Relaxed point defects in BeZnSi2As4 (I-4)

Each is one defect in a periodic cell, named by the atoms that it adds and removes. Nearby atoms may have rearranged, and its site needn't be the most stable one. Unless it was free, the lattice is the bulk crystal's, which may come from another functional.

Au in place of one Zn atom (As24AuBe6Si12Zn5, charge +2, atomic moments summing to 1.8 μB), relaxed in r2SCAN:
48
Lattice="2.7319 -8.1958 -5.4053 2.7319 8.1958 -5.4053 8.1958 -2.7319 5.4053" pbc="T T T"
Zn 5.464 -2.747 -8.112
Au 5.469 2.736 -8.06
As 6.903 -4.083 -6.702
As 4.038 -1.412 -6.688
As 9.497 -1.4 -6.68
As 6.973 1.301 -6.665
As 3.944 4.16 -6.672
Si 5.479 -5.494 -5.432
Be 8.193 -2.741 -5.399
Si 5.442 -0.017 -5.392
As 6.861 -6.892 -4.117
As 4.125 -3.987 -4.15
As 9.56 -4.032 -4.123
As 6.835 -1.455 -4.106
As 12.272 -1.492 -4.141
As 4.085 1.433 -4.113
As 9.53 1.414 -4.116
As 6.832 4.03 -4.11
As 4.085 6.883 -4.102
Si 5.508 -8.229 -2.745
Zn 8.198 -5.459 -2.705
Si 10.91 -2.757 -2.659
Si 5.47 -2.72 -2.654
Zn 2.732 -0.001 -2.713
Zn 8.188 -0.009 -2.699
Si 5.463 2.727 -2.705
As 9.64 -6.82 -1.316
As 6.776 -4.118 -1.286
As 4.162 -1.333 -1.289
As 9.627 -1.349 -1.294
As 1.296 1.35 -1.309
As 6.758 1.346 -1.308
As 9.627 4.123 -1.28
Si 8.192 -8.165 -0.026
Be 10.878 -5.463 -0.006
Be 5.464 -5.433 0.001
Si 2.744 -2.72 -0.005
Si 8.189 -2.715 -0.004
Be 0.043 -0.01 -0.015
Be 5.477 0.006 -0.004
Be 10.919 -0.023 0.003
Si 8.192 2.721 -0.017
As 9.57 -4.147 1.28
As 6.813 -1.297 1.292
As 9.579 1.304 1.285
Si 8.161 -5.422 2.649
Zn 5.466 -2.729 2.682
Si 8.205 -0.006 2.684

Au in place of one Zn atom (As48AuBe12Si24Zn11, charge -1), relaxed in r2SCAN:
96
Lattice="-8.1958 -8.1958 -5.4053 8.1958 -8.1958 -5.4053 5.4639 -5.4639 10.8106" pbc="T T T"
Au 0.002 -13.657 -8.111
As 1.479 -15.035 -6.662
As -1.482 -12.283 -6.662
As 4.024 -12.304 -6.708
Si 0.022 -16.395 -5.418
Be 2.742 -13.663 -5.397
Si -5.465 -10.917 -5.404
Si -0.024 -10.931 -5.415
Si 5.453 -10.927 -5.415
Be -2.742 -8.187 -5.397
Be 2.721 -8.213 -5.406
As -1.366 -14.963 -4.117
As 4.099 -14.952 -4.099
As 1.362 -12.368 -4.119
As 6.841 -12.348 -4.11
As -6.833 -9.483 -4.101
As -1.37 -9.475 -4.1
As 4.064 -9.516 -4.102
As -4.098 -6.893 -4.099
As 1.38 -6.897 -4.104
As 6.821 -6.944 -4.149
Zn 2.737 -16.4 -2.704
Si 0.002 -13.669 -2.709
Si 5.479 -13.654 -2.703
Zn -2.712 -10.931 -2.705
Zn 2.711 -10.946 -2.707
Zn 8.202 -10.918 -2.703
Si -5.456 -8.2 -2.677
Si -0.003 -8.185 -2.696
Si 5.459 -8.204 -2.73
Zn -2.733 -5.463 -2.703
Zn 2.745 -5.463 -2.701
As 4.159 -17.753 -1.29
As 1.299 -15.044 -1.298
As 6.768 -15.029 -1.297
As -1.288 -12.292 -1.295
As 4.162 -12.285 -1.301
As -4.144 -9.591 -1.295
As 1.297 -9.569 -1.293
As 6.764 -9.561 -1.307
As -1.297 -6.81 -1.287
As 4.175 -6.825 -1.3
As 1.302 -4.11 -1.295
Be 5.466 -16.383 -0.011
Si 2.736 -13.67 -0.002
Si 8.201 -13.661 0.005
Be -5.459 -10.925 0.006
Be 0.002 -10.927 0.003
Be 5.472 -10.924 -0.018
Si -2.728 -8.2 0.002
Si 2.738 -8.193 -0.006
Be 0.001 -5.455 0.007
Be 5.458 -5.462 0.011
As 1.37 -17.689 1.303
As 6.844 -17.641 1.256
As 4.107 -15.101 1.301
As 9.6 -15.074 1.304
As -4.097 -12.215 1.302
As 1.365 -12.222 1.294
As 6.812 -12.224 1.291
As -1.347 -9.626 1.305
As 4.123 -9.631 1.286
As 9.564 -9.644 1.308
As 1.361 -6.755 1.299
As 4.106 -4.163 1.304
Si 2.726 -16.383 2.728
Si 8.204 -16.388 2.677
Zn 5.47 -13.668 2.699
Zn -0.016 -13.638 2.702
Zn 10.941 -13.642 2.712
Si -2.728 -10.918 2.711
Si 2.747 -10.925 2.694
Si 8.194 -10.945 2.702
Zn 0.014 -8.195 2.709
Zn 5.478 -8.195 2.698
Si 2.729 -5.453 2.709
As 1.413 -14.989 4.105
As 6.895 -15.032 4.101
As -1.437 -12.29 4.119
As 4.032 -12.313 4.105
As 9.477 -12.312 4.113
As 1.452 -9.559 4.1
As 6.899 -9.56 4.107
As 4.034 -6.84 4.103
As 1.43 -4.082 4.116
Si 10.927 -10.953 5.409
Si 0 -10.906 5.41
Si 5.463 -10.936 5.399
Be 2.736 -8.192 5.401
Be 8.203 -8.205 5.409
Si 5.464 -5.465 5.403
As 4.091 -9.496 6.697
As 6.843 -6.901 6.701
Si 5.463 -8.203 8.104
As 4.17 -6.827 9.508
Be 5.465 -5.471 10.803

Au in place of one Zn atom (As48AuBe12Si24Zn11, atomic moments summing to 0.6 μB), relaxed in r2SCAN:
96
Lattice="-8.1958 -8.1958 -5.4053 8.1958 -8.1958 -5.4053 5.4639 -5.4639 10.8106" pbc="T T T"
Au 0.054 -13.619 -8.101
As 1.442 -15.099 -6.689
As -1.485 -12.277 -6.661
As 4.018 -12.299 -6.724
Be 2.707 -13.632 -5.431
Si -5.458 -10.932 -5.417
Si -0.018 -10.917 -5.407
Si 5.454 -10.925 -5.42
Be 2.73 -8.197 -5.405
As -1.368 -14.958 -4.115
As 4.073 -14.954 -4.125
As 1.368 -12.359 -4.121
As 6.834 -12.354 -4.127
As -6.836 -9.507 -4.119
As -1.377 -9.471 -4.106
As 4.086 -9.491 -4.111
As 6.853 -6.96 -4.119
As -4.1 -6.885 -4.109
As 1.379 -6.895 -4.112
Zn 2.732 -16.393 -2.708
Si 0.006 -13.667 -2.708
Si 5.457 -13.646 -2.725
Zn -2.713 -10.931 -2.709
Zn 2.723 -10.93 -2.705
Zn 8.196 -10.934 -2.716
Si -5.451 -8.224 -2.715
Si -0.002 -8.183 -2.703
Si 5.465 -8.207 -2.681
Zn -2.732 -5.462 -2.709
Zn 2.739 -5.464 -2.71
As 4.168 -17.741 -1.3
As 1.302 -15.038 -1.299
As 6.76 -15.016 -1.323
As -1.29 -12.289 -1.302
As 4.163 -12.282 -1.303
As -4.152 -9.592 -1.298
As 1.294 -9.566 -1.302
As 6.765 -9.594 -1.294
As -1.301 -6.811 -1.297
As 4.165 -6.818 -1.294
As 1.302 -4.11 -1.305
Si 2.753 -19.115 0.021
Be 0.007 -16.396 -0.006
Be 5.456 -16.348 -0.039
Si 2.73 -13.658 -0.002
Si 8.193 -13.653 -0.005
Be 0 -10.922 -0.008
Be 5.466 -10.932 -0.004
Si -2.734 -8.195 -0.008
Si 2.732 -8.197 -0.004
Si 8.192 -8.231 0.018
Be 0 -5.46 -0.008
Be 5.455 -5.462 0.013
As 6.842 -17.622 1.21
As 1.367 -17.681 1.305
As 4.109 -15.087 1.295
As 9.584 -15.08 1.285
As -4.101 -12.221 1.288
As 1.356 -12.213 1.289
As 6.82 -12.226 1.302
As 9.577 -9.653 1.312
As -1.353 -9.624 1.293
As 4.121 -9.628 1.286
As 1.355 -6.757 1.289
As 4.107 -4.166 1.303
Si 2.728 -16.37 2.715
Si 8.191 -16.375 2.68
Zn 5.463 -13.657 2.704
Zn 10.937 -13.65 2.697
Zn -0.016 -13.639 2.692
Si -2.732 -10.919 2.697
Si 2.744 -10.922 2.687
Si 8.204 -10.943 2.716
Zn 0.006 -8.194 2.699
Zn 5.475 -8.196 2.699
Si 2.727 -5.461 2.7
As 1.415 -14.99 4.103
As 6.893 -15.016 4.104
As -1.435 -12.286 4.105
As 4.027 -12.3 4.105
As 9.511 -12.312 4.126
As 1.45 -9.551 4.09
As 6.904 -9.555 4.109
As 4.033 -6.838 4.099
As 1.43 -4.085 4.105
Be -2.705 -13.67 5.391
Be 2.72 -13.643 5.406
Si 0.005 -10.906 5.389
Si 5.463 -10.928 5.4
Be 2.737 -8.19 5.393
Si 5.468 -5.467 5.396
Be 2.732 -2.735 5.4
As 4.087 -9.49 6.694
As 6.846 -6.898 6.694
Si 5.47 -8.198 8.097
As 4.163 -6.822 9.5

Au in place of one Zn atom (As48AuBe12Si24Zn11, charge +1, atomic moments summing to 1.2 μB), loosely relaxed in r2SCAN:
96
Lattice="-8.1958 -8.1958 -5.4053 8.1958 -8.1958 -5.4053 5.4639 -5.4639 10.8106" pbc="T T T"
Au -0.026 -13.654 -8.11
As 1.468 -15.092 -6.716
As 4.023 -12.302 -6.715
As -1.461 -12.208 -6.694
Be -2.709 -13.678 -5.429
Be 2.706 -13.632 -5.434
Si 0.003 -10.884 -5.392
Si 5.461 -10.933 -5.408
As 6.841 -6.996 -4.152
As -1.368 -14.961 -4.124
As 4.06 -14.963 -4.131
As 1.367 -12.359 -4.122
As 6.834 -12.366 -4.115
As -6.834 -9.528 -4.13
As -1.384 -9.465 -4.102
As 4.077 -9.496 -4.125
As -4.094 -6.893 -4.105
As 1.375 -6.886 -4.109
Zn 2.725 -16.393 -2.707
Si 0 -13.664 -2.709
Si 5.44 -13.655 -2.723
Zn -2.712 -10.936 -2.714
Zn 2.724 -10.926 -2.706
Zn 8.198 -10.939 -2.711
Si -5.446 -8.245 -2.732
Si 0.002 -8.181 -2.701
Si 5.459 -8.228 -2.689
Zn -2.726 -5.463 -2.704
Zn 2.74 -5.464 -2.71
As 4.166 -17.743 -1.302
As 1.298 -15.037 -1.302
As 6.754 -15.033 -1.315
As -1.293 -12.288 -1.302
As 4.16 -12.28 -1.305
As -4.155 -9.601 -1.302
As 1.299 -9.564 -1.3
As 6.76 -9.6 -1.294
As -1.299 -6.812 -1.294
As 4.176 -6.822 -1.308
As 1.299 -4.118 -1.309
Si 2.749 -19.119 0.009
Be 5.425 -16.358 -0.022
Si 8.188 -13.653 -0.013
Si 2.718 -13.645 -0.013
Be -0.006 -10.918 -0.012
Be 5.458 -10.936 0.002
Si -2.743 -8.195 -0.016
Si 2.737 -8.196 -0.003
Si 8.189 -8.225 -0.001
Be 0 -5.46 -0.003
Si 2.745 -2.744 -0.03
As 1.368 -17.687 1.299
As 6.828 -17.607 1.268
As 4.103 -15.065 1.281
As 9.575 -15.087 1.275
As -4.106 -12.228 1.291
As 1.345 -12.213 1.285
As 6.819 -12.225 1.296
As -1.361 -9.623 1.286
As 4.11 -9.629 1.296
As 9.581 -9.643 1.293
As 1.36 -6.755 1.29
As 4.129 -4.164 1.276
Si 8.2 -16.354 2.722
Si 2.713 -16.339 2.683
Zn 10.934 -13.657 2.703
Zn -0.019 -13.642 2.684
Zn 5.459 -13.649 2.696
Si -2.734 -10.921 2.695
Si 2.724 -10.926 2.694
Si 8.202 -10.931 2.7
Zn 0 -8.195 2.692
Zn 5.47 -8.198 2.697
Si 2.747 -5.465 2.688
As 1.415 -14.98 4.1
As 6.9 -14.983 4.117
As -1.446 -12.3 4.107
As 4.024 -12.297 4.101
As 9.504 -12.304 4.112
As 6.902 -9.556 4.102
As 1.425 -9.547 4.105
As 4.032 -6.843 4.102
As 1.44 -4.09 4.097
Be 2.728 -13.643 5.396
Be 8.198 -13.636 5.413
Si -0.014 -10.933 5.408
Si 5.462 -10.927 5.395
Be 2.734 -8.2 5.397
Be 8.2 -8.201 5.396
Si 5.466 -5.468 5.397
Be 2.733 -2.741 5.398
As 4.084 -9.498 6.692
As 6.844 -6.903 6.69
Si 5.469 -8.207 8.089
As 4.163 -6.839 9.495
Be 5.493 -5.508 10.776
